Relaxed structures from a DFT study of a free-standing 0.77 nm thick (100) film of NiSi (Pnma); 12 atomic layers, both faces Si-terminated and cut 0.87 Å above the next Ni layer, with 5.4 H atoms/nm² adsorbed in an ordered layer on the top face

They can include metastable forms, forms that only their symmetry keeps from distorting, and reference structures, such as a clean host or a free molecule. Many lattices were held, and may come from another functional.

A film (1 H, 6 Ni and 6 Si atoms), relaxed in PBEsol:
13
Lattice="3.3378 0 0 0 5.5713 0 0 0 21.9" pbc="T T F"
Si 2.499 5.075 7.589
Ni 2.499 1.708 8.371
Ni 0.83 3.785 8.445
Si 0.83 0.514 9.221
Si 2.499 3.27 10.008
Ni 2.5 1.032 10.89
Ni 0.83 4.572 10.947
Si 0.831 2.38 11.815
Si 2.5 5.109 12.698
Ni 2.501 1.828 13.351
Ni 0.831 3.866 13.531
Si 0.832 0.625 14.33
H 0.836 0.133 15.761

A film (1 H, 6 Ni and 6 Si atoms), relaxed in PBEsol:
13
Lattice="3.3378 0 0 0 5.5713 0 0 0 21.9" pbc="T T F"
Si 2.499 4.942 7.525
Ni 2.497 1.598 8.252
Ni 0.826 3.665 8.379
Si 0.829 0.437 9.155
Si 2.491 3.125 9.937
Ni 2.494 0.935 10.849
Ni 0.818 4.464 10.859
Si 0.83 2.259 11.788
Si 2.497 4.912 12.507
Ni 2.527 1.667 13.375
Ni 0.831 3.766 13.476
Si 0.863 0.339 14.22
H 2.206 1.324 14.873

A film (1 H, 6 Ni and 6 Si atoms), relaxed in PBEsol:
13
Lattice="3.3378 0 0 0 5.5713 0 0 0 21.9" pbc="T T F"
Si 2.48 5.022 7.611
Ni 2.48 1.667 8.364
Ni 0.812 3.749 8.499
Si 0.812 0.481 9.261
Si 2.48 3.194 10.05
Ni 2.48 0.998 10.927
Ni 0.812 4.516 11.013
Si 0.812 2.289 11.87
Si 2.48 5.086 12.649
Ni 2.48 1.737 13.478
Ni 0.812 3.81 13.566
H 2.48 3.259 14.152
Si 0.812 0.411 14.366

A film (1 H, 6 Ni and 6 Si atoms), relaxed in r2SCAN:
13
Lattice="3.3378 0 0 0 5.5713 0 0 0 21.9" pbc="T T F"
Si 2.48 5.039 7.598
Ni 2.48 1.659 8.369
Ni 0.812 3.771 8.49
Si 0.812 0.463 9.246
Si 2.48 3.183 10.051
Ni 2.48 1.002 10.932
Ni 0.812 4.509 11.009
Si 0.812 2.299 11.862
Si 2.48 5.101 12.66
Ni 2.48 1.729 13.496
Ni 0.812 3.82 13.563
H 2.48 3.236 14.156
Si 0.812 0.408 14.372

A film (1 H, 6 Ni and 6 Si atoms), relaxed in PBEsol:
13
Lattice="3.3378 0 0 0 5.5713 0 0 0 21.9" pbc="T T F"
Si 2.5 5.003 7.584
Ni 2.5 1.664 8.349
Ni 0.831 3.727 8.449
Si 0.831 0.478 9.222
Si 2.5 3.215 10.011
Ni 2.5 1.017 10.893
Ni 0.831 4.536 10.954
Si 0.831 2.327 11.866
Si 2.5 5.038 12.59
Ni 2.5 1.695 13.451
Ni 0.831 3.84 13.545
Si 0.831 0.474 14.307
H 0.831 4.599 15.069

A film (1 H, 6 Ni and 6 Si atoms), relaxed in r2SCAN:
13
Lattice="3.3378 0 0 0 5.5713 0 0 0 21.9" pbc="T T F"
Si 2.5 5.017 7.567
Ni 2.5 1.655 8.36
Ni 0.831 3.746 8.435
Si 0.831 0.455 9.204
Si 2.5 3.206 10.012
Ni 2.5 1.021 10.9
Ni 0.831 4.529 10.948
Si 0.831 2.334 11.863
Si 2.5 5.05 12.6
Ni 2.5 1.677 13.465
Ni 0.831 3.84 13.538
Si 0.831 0.459 14.315
H 0.831 4.622 15.083
